Relaxed structures from a DFT study of interstitial H near the interface of SiO2 on Si(001) under 1.5% biaxial tension

They can include metastable forms and reference structures, such as a clean host or a free molecule. Learned potentials proposed many of the starting structures, and made any amorphous part.

A periodic cell (H7O69Si133, charge +1), relaxed in r2SCAN:
209
Lattice="11.0519 0 0 0 11.0519 0 0.5807 0.1501 29.684" pbc="T T T"
O 2.858 8.312 0.147
O 8.448 2.743 0.24
Si 4.461 4.173 0.62
Si 1.697 7.21 0.581
Si 3.984 9.444 0.603
Si 1.315 1.269 0.678
Si 7.358 1.6 0.739
Si 7.589 7.495 0.727
Si 9.299 9.239 0.689
Si 9.57 3.814 0.822
Si 2.873 5.5 1.816
Si 2.872 0.017 1.94
Si 8.448 5.597 1.926
Si 0.097 8.326 1.923
Si 5.676 8.326 1.884
Si 5.764 2.814 2.018
Si 8.432 11.008 2.029
Si 0.056 2.633 2.121
Si 1.516 4.129 3.249
Si 4.304 6.865 3.206
Si 4.298 1.399 3.271
Si 7.086 4.226 3.35
Si 9.866 6.885 3.316
Si 1.476 9.7 3.298
Si 6.963 9.705 3.332
Si 9.779 1.278 3.454
Si 2.904 2.775 4.62
Si 0.166 5.486 4.646
Si 2.906 8.269 4.56
Si 8.41 8.286 4.617
Si 5.643 0.039 4.677
Si 8.425 2.773 4.687
Si 5.647 5.549 4.661
Si 0.144 11.005 4.743
Si 1.562 6.87 5.948
Si 1.516 1.395 6
Si 7.03 1.408 6.028
Si 4.278 4.147 5.994
Si 9.83 4.13 6.018
Si 7.043 6.923 6
Si 4.276 9.648 5.953
Si 9.779 9.642 6.025
Si 8.425 5.522 7.335
Si 11.165 8.195 7.279
Si 5.655 8.303 7.344
Si 2.941 11.08 7.292
Si 0.151 2.762 7.38
Si 5.653 2.786 7.359
Si 2.912 5.524 7.356
Si 8.407 11.051 7.37
Si 1.72 9.445 8.458
Si 4.274 1.401 8.692
Si 9.734 1.446 8.721
Si 1.525 4.149 8.711
Si 7.032 4.173 8.705
Si 4.306 6.9 8.711
Si 9.808 6.878 8.703
Si 7.006 9.694 8.713
H 0.698 10.315 9.315
Si 8.399 8.276 10.005
Si 5.625 11.098 10.049
Si 2.916 2.781 10.052
Si 8.372 2.814 10.096
Si 5.681 5.536 10.07
Si 11.182 5.503 10.051
Si 2.929 8.262 10.085
Si 10.954 0.215 10.312
Si 6.958 1.433 11.428
Si 4.301 4.16 11.423
Si 9.803 4.165 11.436
Si 1.5 6.878 11.395
Si 7.056 6.923 11.421
Si 9.7 9.616 11.438
Si 4.248 9.747 11.409
Si 1.568 1.427 11.453
Si 11.127 8.216 12.721
Si 5.644 8.351 12.688
Si 8.29 11.028 12.706
Si 11.2 2.777 12.754
Si 2.935 5.545 12.755
Si 8.433 5.548 12.807
Si 2.885 11.083 12.847
Si 5.634 2.826 12.864
Si 9.725 1.339 13.929
Si 1.44 9.58 14.017
Si 1.572 4.143 14.093
Si 4.322 7.001 14.061
Si 6.956 9.676 14.125
Si 7.062 4.226 14.217
Si 9.801 6.9 14.205
Si 4.26 1.448 14.256
Si 11.026 10.926 15.237
Si 8.505 2.723 15.387
Si 2.846 8.29 15.389
Si 11.256 5.47 15.46
Si 5.818 5.85 15.498
Si 8.371 8.336 15.481
Si 5.651 11.077 15.539
Si 3.075 3.044 15.609
O 1.046 0.924 15.902
Si 10.265 3.69 16.638
Si 4.253 4.719 16.717
Si 4.069 9.761 16.729
Si 9.515 9.92 16.742
Si 7.377 1.174 16.762
Si 1.799 6.655 16.754
Si 0.827 2.035 17.066
O 2.34 2.644 17.071
Si 7.007 7.242 17.063
O 3.034 5.695 17.271
O 8.46 11.083 17.26
H 3.157 10.68 17.469
O 6.849 2.06 18.027
O 5.079 4.066 17.959
H 9.861 4.068 18.007
O 1.033 7.308 18.035
O 10.118 9.123 18.042
Si 5.484 8.663 18.192
O 11.386 1.204 18.361
Si 6.398 3.475 18.683
O 7.634 4.542 18.667
O 9.654 6.56 18.739
Si 10.726 7.793 18.767
Si 8.081 6.106 18.922
O 6.097 9.957 19.018
O 4.906 7.627 19.333
Si 11.129 1.212 19.958
O 5.943 3.169 20.185
O 9.532 1.154 20.294
O 11.143 8.251 20.259
O 0.753 2.574 20.482
O 7.812 6.371 20.51
Si 5.8 10.532 20.516
O 4.845 0.781 20.562
O 0.723 10.892 20.555
O 3.355 2.905 20.793
Si 4.685 7.782 20.941
Si 4.839 2.338 21.024
O 1.744 4.982 21.092
O 7.221 10.985 21.113
O 3.154 7.346 21.244
Si 11.106 9.563 21.216
Si 1.889 3.358 21.325
O 5.047 9.327 21.32
Si 8.762 0.248 21.414
O 9.546 9.887 21.521
O 5.642 6.805 21.795
Si 2.431 6.12 22.026
Si 7.122 6.183 21.974
O 7.07 4.622 22.438
O 5.336 2.537 22.553
O 0.83 9.235 22.586
O 8.844 1.046 22.805
O 1.613 2.917 22.849
O 3.578 5.31 22.835
O 1.391 6.725 23.102
O 7.875 7.034 23.128
Si 6.307 3.535 23.387
H 2.061 3.369 23.572
Si 0.716 8.068 23.701
O 10.229 7.749 23.999
O 7.311 2.598 24.247
Si 8.218 1.249 24.27
O 5.404 4.389 24.427
Si 4.011 5.194 24.376
Si 8.764 7.304 24.455
O 7.356 10.962 24.662
O 2.799 4.324 25.032
O 4.174 6.662 25.021
O 1.423 8.547 25.061
O 9.474 1.491 25.265
O 8.867 5.903 25.284
O 8.16 8.512 25.375
O 5.628 8.899 25.424
H 2.877 10.598 25.421
Si 7.052 9.679 25.626
O 0.815 2.745 25.861
Si 4.705 7.74 26.111
Si 2.244 9.469 26.11
Si 10.377 2.273 26.349
Si 2.095 3.629 26.311
O 9.583 3.655 26.717
Si 9.147 5.228 26.73
O 3.412 8.502 26.745
O 3.217 2.691 27.001
O 5.444 4.17 27.12
O 7.035 10.327 27.125
O 5.564 6.869 27.199
O 1.223 10.076 27.229
O 1.67 4.826 27.301
O 5.448 1.454 27.436
O 10.36 6.08 27.429
O 10.629 1.177 27.539
O 7.766 5.362 27.564
Si 4.67 2.854 27.687
Si 6.172 5.475 27.779
Si 6.249 0.236 28.164
Si 11.283 10.895 28.216
Si 0.618 5.585 28.255
O 10.154 9.873 28.806
O 1.433 6.795 28.965
H 7.879 7.397 28.98
O 5.2 10.351 28.98
O 7.325 0.951 29.138
O 4.49 3.163 29.275
O 11.126 4.502 29.32
H 2.434 2.334 29.352
O 5.883 5.408 29.385
O 1.024 0.287 29.556

A periodic cell (H7O69Si133, net moment 1 μB), relaxed in r2SCAN:
209
Lattice="11.0519 0 0 0 11.0519 0 0.5807 0.1501 29.684" pbc="T T T"
O 2.868 8.306 0.154
O 8.461 2.73 0.252
Si 4.472 4.168 0.636
Si 1.709 7.204 0.601
Si 3.993 9.438 0.621
Si 1.327 1.268 0.694
Si 7.603 7.486 0.736
Si 9.309 9.228 0.7
Si 7.367 1.59 0.757
Si 9.58 3.803 0.84
Si 2.888 5.495 1.834
Si 8.461 5.588 1.938
Si 0.107 8.32 1.938
Si 5.693 8.32 1.894
Si 2.879 0.011 1.957
Si 5.772 2.807 2.033
Si 8.437 10.99 2.04
Si 0.069 2.628 2.14
Si 4.33 6.86 3.216
Si 4.305 1.393 3.29
Si 1.529 4.129 3.272
Si 9.877 6.877 3.33
Si 1.487 9.691 3.317
Si 7.099 4.218 3.362
Si 6.966 9.7 3.357
Si 9.795 1.25 3.457
Si 2.914 2.767 4.64
Si 2.936 8.266 4.564
Si 8.421 8.279 4.632
Si 5.636 0.029 4.706
Si 8.437 2.744 4.676
Si 0.185 5.497 4.667
Si 5.665 5.544 4.678
Si 0.153 10.991 4.769
Si 1.534 1.381 6.022
Si 7.035 1.404 6.037
Si 4.289 4.149 6.009
Si 9.847 4.097 5.993
Si 1.589 6.896 5.959
Si 7.053 6.928 6.022
Si 4.254 9.656 5.993
Si 9.778 9.622 6.053
Si 8.43 5.459 7.29
Si 0.208 8.263 7.295
Si 0.156 2.746 7.379
Si 5.66 2.784 7.369
Si 2.919 5.527 7.365
Si 5.649 8.304 7.359
Si 2.893 11.043 7.355
Si 8.418 11.058 7.377
Si 10.089 6.617 8.467
Si 4.254 1.408 8.685
Si 9.802 1.381 8.734
Si 1.562 4.109 8.71
Si 7.056 4.152 8.718
Si 4.286 6.92 8.727
Si 1.505 9.663 8.704
Si 6.935 9.773 8.709
H 9.084 7.606 9.29
Si 5.584 0.086 10.057
Si 2.928 2.755 10.06
Si 8.415 2.772 10.081
Si 0.207 5.437 10.069
Si 5.68 5.537 10.057
Si 2.887 8.309 10.063
Si 11.184 11.038 10.058
Si 8.155 8.525 10.229
Si 1.536 1.372 11.395
Si 6.972 1.431 11.425
Si 9.811 4.149 11.426
Si 4.31 4.154 11.414
Si 1.524 6.884 11.392
Si 4.236 9.742 11.408
Si 9.78 9.691 11.423
Si 7 6.909 11.47
Si 11.218 2.75 12.717
Si 2.945 5.539 12.747
Si 11.121 8.207 12.697
Si 5.619 8.358 12.711
Si 8.327 11.04 12.695
Si 8.444 5.545 12.794
Si 2.876 11.091 12.826
Si 5.645 2.827 12.853
Si 9.732 1.361 13.929
Si 1.433 9.581 13.996
Si 1.577 4.125 14.065
Si 4.301 7.006 14.073
Si 6.977 9.681 14.104
Si 4.261 1.445 14.239
Si 7.064 4.231 14.206
Si 9.806 6.898 14.192
Si 11.022 10.927 15.222
Si 8.508 2.737 15.386
Si 11.267 5.462 15.435
Si 2.826 8.298 15.39
Si 5.814 5.852 15.488
Si 8.373 8.332 15.47
Si 5.662 11.077 15.518
Si 3.079 3.041 15.591
O 1.05 0.902 15.916
Si 10.273 3.695 16.629
Si 7.381 1.175 16.749
Si 4.251 4.716 16.703
Si 1.797 6.65 16.742
Si 4.077 9.763 16.715
Si 9.515 9.918 16.726
Si 0.83 2.035 17.054
O 2.344 2.641 17.059
Si 7.005 7.241 17.051
O 3.034 5.693 17.266
O 8.461 11.082 17.255
H 3.186 10.689 17.472
O 6.849 2.053 18.024
O 5.074 4.061 17.953
H 9.891 4.077 18.006
O 1.027 7.288 18.034
O 10.121 9.123 18.033
Si 5.486 8.661 18.18
O 11.394 1.224 18.367
Si 6.396 3.471 18.67
O 7.632 4.538 18.665
O 9.647 6.561 18.742
Si 10.723 7.79 18.754
Si 8.073 6.106 18.91
O 6.102 9.95 19.019
O 4.909 7.63 19.333
Si 11.129 1.217 19.957
O 5.942 3.169 20.177
O 11.143 8.249 20.25
O 9.532 1.156 20.296
O 0.748 2.571 20.508
O 7.809 6.365 20.506
Si 5.801 10.53 20.509
O 4.844 0.779 20.559
O 0.72 10.893 20.553
O 3.355 2.902 20.799
Si 4.691 7.783 20.938
Si 4.843 2.337 21.016
O 1.747 4.98 21.104
O 7.218 10.988 21.115
O 3.161 7.345 21.248
Si 11.104 9.56 21.204
Si 1.891 3.356 21.336
O 5.048 9.329 21.322
Si 8.761 0.246 21.411
O 9.543 9.883 21.514
O 5.647 6.811 21.802
Si 2.437 6.121 22.031
Si 7.126 6.182 21.971
O 7.07 4.622 22.44
O 5.342 2.532 22.547
O 0.827 9.234 22.577
O 8.849 1.035 22.807
O 3.583 5.311 22.841
O 1.627 2.919 22.864
O 1.398 6.729 23.107
O 7.888 7.026 23.128
Si 6.31 3.53 23.384
H 2.074 3.377 23.584
Si 0.721 8.075 23.699
O 10.236 7.754 24.006
O 7.316 2.593 24.242
Si 8.224 1.245 24.272
O 5.405 4.377 24.428
Si 4.016 5.19 24.382
Si 8.771 7.301 24.457
O 7.361 10.96 24.67
O 2.801 4.326 25.039
O 4.186 6.657 25.027
O 1.434 8.564 25.052
O 9.482 1.493 25.263
O 8.881 5.902 25.288
O 8.162 8.508 25.375
O 5.633 8.897 25.435
H 2.897 10.6 25.44
Si 7.057 9.677 25.637
O 0.824 2.741 25.869
Si 4.712 7.735 26.122
Si 2.252 9.471 26.119
Si 2.103 3.625 26.321
Si 10.384 2.268 26.355
O 9.59 3.652 26.716
Si 9.159 5.226 26.736
O 3.413 8.492 26.748
O 3.231 2.687 27
O 5.456 4.165 27.123
O 7.042 10.324 27.134
O 5.571 6.863 27.206
O 1.228 10.075 27.232
O 1.679 4.82 27.311
O 5.456 1.448 27.444
O 10.375 6.073 27.433
O 10.632 1.169 27.537
O 7.775 5.36 27.562
Si 4.681 2.849 27.697
Si 6.182 5.468 27.79
Si 6.256 0.231 28.18
Si 11.289 10.892 28.228
Si 0.628 5.576 28.272
O 10.164 9.866 28.812
O 1.445 6.784 28.979
H 7.892 7.39 28.988
O 5.206 10.344 28.988
O 7.334 0.949 29.146
O 4.498 3.163 29.279
O 11.127 4.487 29.321
H 2.445 2.327 29.361
O 5.895 5.398 29.392
O 1.033 0.293 29.558

A periodic cell (H7O69Si133, net moment 1 μB), relaxed in r2SCAN:
209
Lattice="11.0519 0 0 0 11.0519 0 0.5807 0.1501 29.684" pbc="T T T"
O 2.849 8.309 0.157
O 8.445 2.731 0.255
Si 4.455 4.17 0.643
Si 1.69 7.206 0.606
Si 3.976 9.439 0.625
Si 1.311 1.271 0.704
Si 9.287 9.232 0.71
Si 7.352 1.592 0.762
Si 9.564 3.806 0.843
Si 7.577 7.489 0.75
Si 2.867 5.497 1.84
Si 8.443 5.59 1.945
Si 0.085 8.321 1.942
Si 5.665 8.322 1.91
Si 2.864 0.013 1.962
Si 5.756 2.807 2.038
Si 0.051 2.635 2.147
Si 8.419 10.996 2.052
Si 4.291 6.864 3.234
Si 4.29 1.395 3.295
Si 1.51 4.134 3.283
Si 9.858 6.878 3.339
Si 1.462 9.695 3.317
Si 7.08 4.219 3.368
Si 6.946 9.702 3.364
Si 9.775 1.264 3.468
Si 2.898 2.77 4.643
Si 2.882 8.266 4.582
Si 8.4 8.279 4.634
Si 5.617 0.029 4.71
Si 8.417 2.754 4.69
Si 0.163 5.5 4.682
Si 5.64 5.544 4.677
Si 0.139 11.002 4.769
Si 1.521 1.387 6.027
Si 7.021 1.401 6.043
Si 4.27 4.149 6.014
Si 9.83 4.101 6.014
Si 1.538 6.903 6.003
Si 7.032 6.919 6.016
Si 9.769 9.627 6.043
Si 4.216 9.66 5.983
Si 8.415 5.483 7.307
Si 5.614 8.296 7.325
Si 11.181 8.264 7.349
Si 0.145 2.747 7.382
Si 5.647 2.777 7.367
Si 2.9 5.531 7.368
Si 2.876 11.045 7.353
Si 8.416 11.054 7.369
Si 9.831 6.815 8.644
Si 4.26 1.391 8.684
Si 9.797 1.38 8.739
Si 1.529 4.135 8.716
Si 7.049 4.145 8.707
Si 4.277 6.919 8.724
Si 1.498 9.659 8.704
Si 6.953 9.711 8.668
Si 8.156 8.015 9.747
Si 0.206 0.054 10.049
Si 5.615 0.051 10.042
Si 2.934 2.778 10.045
Si 5.668 5.519 10.044
Si 11.197 5.495 10.045
Si 8.418 2.776 10.07
Si 2.887 8.31 10.054
H 9.204 9.001 10.508
Si 1.587 1.408 11.405
Si 6.976 1.432 11.4
Si 4.313 4.148 11.408
Si 9.823 4.147 11.418
Si 1.534 6.874 11.375
Si 7.023 6.868 11.439
Si 4.249 9.735 11.395
Si 9.988 9.848 11.58
Si 11.235 2.757 12.71
Si 2.954 5.536 12.732
Si 11.187 8.188 12.735
Si 5.657 8.351 12.666
Si 8.314 11.055 12.69
Si 5.656 2.819 12.839
Si 8.458 5.532 12.786
Si 2.909 11.092 12.82
Si 9.759 1.352 13.917
Si 4.34 6.997 14.042
Si 1.484 9.585 14.016
Si 1.593 4.127 14.062
Si 6.993 9.665 14.09
Si 4.282 1.444 14.236
Si 7.081 4.221 14.198
Si 9.816 6.892 14.189
Si 11.046 10.92 15.219
Si 8.531 2.728 15.373
Si 11.286 5.464 15.429
Si 2.88 8.289 15.383
Si 5.834 5.843 15.476
Si 8.389 8.327 15.465
Si 5.687 11.074 15.505
Si 3.094 3.037 15.588
O 1.059 0.908 15.914
Si 10.288 3.697 16.619
Si 7.404 1.171 16.738
Si 4.27 4.712 16.694
Si 1.821 6.65 16.733
Si 4.111 9.763 16.71
Si 9.533 9.913 16.719
Si 7.021 7.234 17.048
Si 0.843 2.039 17.054
O 2.359 2.64 17.056
O 8.483 11.079 17.247
O 3.052 5.688 17.259
H 3.206 10.688 17.451
O 5.096 4.061 17.944
O 6.869 2.053 18.009
H 9.891 4.078 17.991
O 1.048 7.293 18.02
O 10.138 9.118 18.026
Si 5.508 8.66 18.181
O 11.402 1.228 18.366
Si 6.415 3.467 18.662
O 7.651 4.535 18.664
O 9.667 6.558 18.74
Si 10.744 7.788 18.747
Si 8.093 6.102 18.909
O 6.127 9.945 19.023
O 4.917 7.632 19.328
Si 11.137 1.219 19.957
O 5.958 3.159 20.166
O 11.164 8.249 20.242
O 9.54 1.161 20.299
O 0.758 2.573 20.507
O 7.822 6.364 20.504
Si 5.811 10.53 20.51
O 4.849 0.777 20.55
O 0.726 10.893 20.55
O 3.366 2.908 20.78
Si 4.697 7.783 20.934
Si 4.85 2.336 21.005
O 1.753 4.981 21.107
O 7.222 10.998 21.122
O 3.168 7.344 21.246
Si 11.11 9.558 21.197
Si 1.905 3.357 21.331
O 5.056 9.329 21.319
Si 8.77 0.244 21.41
O 9.545 9.876 21.492
O 5.655 6.809 21.793
Si 2.443 6.124 22.034
Si 7.133 6.181 21.967
O 7.072 4.622 22.437
O 5.342 2.534 22.537
O 0.821 9.235 22.577
O 8.866 1.018 22.814
O 3.587 5.314 22.846
O 1.653 2.909 22.859
O 1.401 6.735 23.106
O 7.891 7.027 23.125
Si 6.31 3.529 23.379
H 2.09 3.372 23.582
Si 0.719 8.076 23.701
O 10.236 7.749 24.012
O 7.319 2.587 24.229
Si 8.225 1.238 24.272
O 5.405 4.371 24.427
Si 4.017 5.186 24.388
Si 8.768 7.3 24.461
O 7.356 10.958 24.67
O 2.8 4.324 25.043
O 4.186 6.653 25.034
O 1.431 8.571 25.053
O 9.476 1.49 25.27
O 8.869 5.901 25.292
O 8.156 8.509 25.375
O 5.626 8.895 25.438
H 2.887 10.607 25.459
Si 7.05 9.677 25.64
O 0.815 2.744 25.869
Si 4.705 7.734 26.128
Si 2.243 9.473 26.129
Si 2.094 3.627 26.324
Si 10.377 2.269 26.36
O 9.58 3.651 26.719
Si 9.148 5.226 26.74
O 3.406 8.491 26.751
O 3.219 2.688 27.006
O 5.443 4.166 27.128
O 7.031 10.326 27.135
O 5.564 6.864 27.214
O 1.214 10.068 27.243
O 1.667 4.822 27.313
O 10.363 6.075 27.434
O 10.627 1.17 27.542
O 5.443 1.449 27.452
O 7.764 5.358 27.567
Si 4.669 2.851 27.704
Si 6.171 5.468 27.798
Si 6.244 0.23 28.185
Si 11.277 10.891 28.237
Si 0.615 5.577 28.275
O 10.146 9.872 28.822
O 1.43 6.785 28.981
H 7.864 7.393 29.002
O 5.195 10.339 28.991
O 7.322 0.946 29.152
O 4.483 3.166 29.285
O 11.111 4.489 29.323
H 2.429 2.332 29.372
O 5.882 5.398 29.398
O 1.022 0.294 29.566

A periodic cell (H7O69Si133, charge -1), relaxed in r2SCAN:
209
Lattice="11.0519 0 0 0 11.0519 0 0.5807 0.1501 29.684" pbc="T T T"
O 2.859 8.324 0.156
O 8.455 2.747 0.256
Si 1.701 7.222 0.615
Si 3.985 9.454 0.636
Si 1.323 1.288 0.711
Si 4.466 4.186 0.655
Si 9.3 9.249 0.721
Si 7.362 1.608 0.772
Si 7.592 7.509 0.756
Si 9.572 3.821 0.852
Si 2.879 5.513 1.85
Si 5.679 8.34 1.916
Si 2.872 0.028 1.971
Si 5.768 2.825 2.047
Si 8.455 5.609 1.951
Si 0.099 8.337 1.953
Si 8.43 11.015 2.061
Si 0.061 2.648 2.154
Si 4.309 6.882 3.242
Si 4.3 1.41 3.304
Si 1.519 4.149 3.292
Si 9.871 6.894 3.35
Si 1.475 9.71 3.331
Si 7.094 4.241 3.374
Si 6.958 9.72 3.374
Si 9.785 1.282 3.481
Si 2.908 8.286 4.594
Si 8.411 8.295 4.648
Si 5.623 0.044 4.723
Si 2.91 2.787 4.655
Si 8.433 2.785 4.702
Si 0.173 5.511 4.696
Si 5.663 5.57 4.691
Si 0.144 11.012 4.783
Si 1.531 1.4 6.036
Si 7.03 1.428 6.039
Si 9.831 4.135 6.045
Si 4.287 4.17 6.022
Si 1.561 6.917 6
Si 7.051 6.941 6.044
Si 4.246 9.665 6.013
Si 9.778 9.639 6.069
Si 8.41 0.037 7.378
Si 0.153 2.76 7.392
Si 5.662 2.801 7.384
Si 2.919 5.549 7.384
Si 8.443 5.539 7.365
Si 0.162 8.263 7.36
Si 5.664 8.326 7.379
Si 2.888 11.057 7.364
Si 4.258 1.414 8.692
Si 9.812 1.382 8.746
Si 1.549 4.134 8.722
Si 7.062 4.172 8.729
Si 9.891 6.847 8.697
Si 4.302 6.933 8.744
Si 1.5 9.678 8.712
Si 6.979 9.773 8.718
H 7.309 7.193 8.774
Si 8.228 8.091 9.82
Si 5.61 0.087 10.055
Si 2.906 2.753 10.068
Si 8.419 2.775 10.083
Si 5.678 5.53 10.088
Si 11.233 5.49 10.058
Si 2.885 8.313 10.066
Si 11.149 11 10.088
Si 9.678 9.535 11.272
Si 1.524 1.347 11.387
Si 6.987 1.424 11.43
Si 4.303 4.139 11.414
Si 9.826 4.152 11.425
Si 1.53 6.882 11.403
Si 4.255 9.736 11.403
Si 7.042 6.885 11.464
Si 8.351 10.976 12.625
Si 11.222 2.734 12.714
Si 2.95 5.529 12.75
Si 11.103 8.219 12.665
Si 5.654 8.342 12.691
Si 8.449 5.528 12.809
Si 2.881 11.078 12.821
Si 5.648 2.813 12.854
Si 9.735 1.308 13.888
Si 1.433 9.56 13.98
Si 1.579 4.114 14.065
Si 4.326 6.994 14.056
Si 6.993 9.677 14.085
Si 4.266 1.431 14.237
Si 7.074 4.207 14.209
Si 9.824 6.892 14.181
Si 11.03 10.907 15.211
Si 8.517 2.691 15.357
Si 11.271 5.453 15.434
Si 2.837 8.28 15.373
Si 5.826 5.835 15.487
Si 8.383 8.321 15.458
Si 5.674 11.064 15.51
Si 3.084 3.03 15.588
O 1.049 0.884 15.921
Si 10.268 3.674 16.604
Si 7.393 1.156 16.743
Si 4.259 4.704 16.699
Si 1.808 6.635 16.736
Si 4.086 9.747 16.7
Si 9.521 9.903 16.717
Si 0.831 2.028 17.043
Si 7.014 7.235 17.045
O 2.346 2.63 17.059
O 3.044 5.68 17.272
O 8.469 11.063 17.265
H 3.198 10.67 17.468
O 6.869 2.046 18.021
O 5.08 4.048 17.955
H 9.864 4.041 17.979
O 1.042 7.278 18.034
O 10.13 9.112 18.032
Si 5.492 8.652 18.17
O 11.4 1.23 18.372
Si 6.407 3.461 18.662
O 7.637 4.535 18.678
Si 10.735 7.78 18.746
O 9.659 6.549 18.75
Si 8.08 6.105 18.905
O 6.102 9.942 19.022
O 4.909 7.628 19.333
Si 11.131 1.216 19.955
O 5.953 3.154 20.173
O 11.151 8.242 20.247
O 9.534 1.157 20.3
O 0.75 2.564 20.526
O 7.815 6.371 20.507
Si 5.8 10.525 20.506
O 4.841 0.773 20.566
O 0.719 10.889 20.552
O 3.361 2.904 20.796
Si 4.692 7.781 20.933
Si 4.848 2.334 21.011
O 1.746 4.976 21.116
O 7.216 10.988 21.118
Si 11.102 9.554 21.195
Si 1.898 3.352 21.341
O 3.161 7.344 21.252
O 5.049 9.326 21.326
Si 8.762 0.241 21.407
O 9.54 9.877 21.505
O 5.646 6.808 21.802
Si 2.437 6.123 22.036
Si 7.128 6.186 21.966
O 7.072 4.627 22.44
O 5.341 2.537 22.545
O 0.82 9.234 22.575
O 8.853 1.024 22.809
O 3.583 5.316 22.85
O 1.648 2.914 22.873
O 1.395 6.733 23.11
O 7.883 7.031 23.13
Si 6.309 3.534 23.38
H 2.089 3.381 23.59
Si 0.716 8.078 23.699
O 10.232 7.757 24.01
O 7.319 2.596 24.234
Si 8.227 1.248 24.272
O 5.406 4.379 24.428
Si 4.02 5.196 24.39
Si 8.765 7.307 24.461
O 7.362 10.968 24.678
O 4.193 6.665 25.029
O 2.803 4.337 25.05
O 1.429 8.572 25.052
O 9.486 1.506 25.259
O 8.874 5.91 25.293
O 8.156 8.517 25.377
O 5.629 8.909 25.443
H 2.887 10.606 25.447
Si 7.054 9.688 25.649
O 0.822 2.757 25.877
Si 4.71 7.744 26.129
Si 2.241 9.476 26.125
Si 2.103 3.639 26.334
Si 10.382 2.279 26.36
O 9.583 3.661 26.715
Si 9.156 5.237 26.743
O 3.406 8.496 26.747
O 3.231 2.7 27.008
O 5.454 4.178 27.128
O 7.038 10.338 27.141
O 5.57 6.874 27.211
O 1.215 10.08 27.234
O 1.678 4.836 27.32
O 10.376 6.084 27.43
O 10.627 1.176 27.535
O 5.453 1.462 27.454
O 7.772 5.372 27.568
Si 4.68 2.864 27.712
Si 6.179 5.48 27.803
Si 6.253 0.244 28.196
Si 11.284 10.903 28.239
Si 0.624 5.591 28.284
O 10.158 9.885 28.827
O 1.438 6.8 28.986
H 7.881 7.416 29.005
O 5.201 10.354 28.994
O 7.333 0.964 29.154
O 4.495 3.184 29.288
O 11.114 4.499 29.321
H 2.441 2.352 29.381
O 5.89 5.413 29.399
O 1.041 0.315 29.553
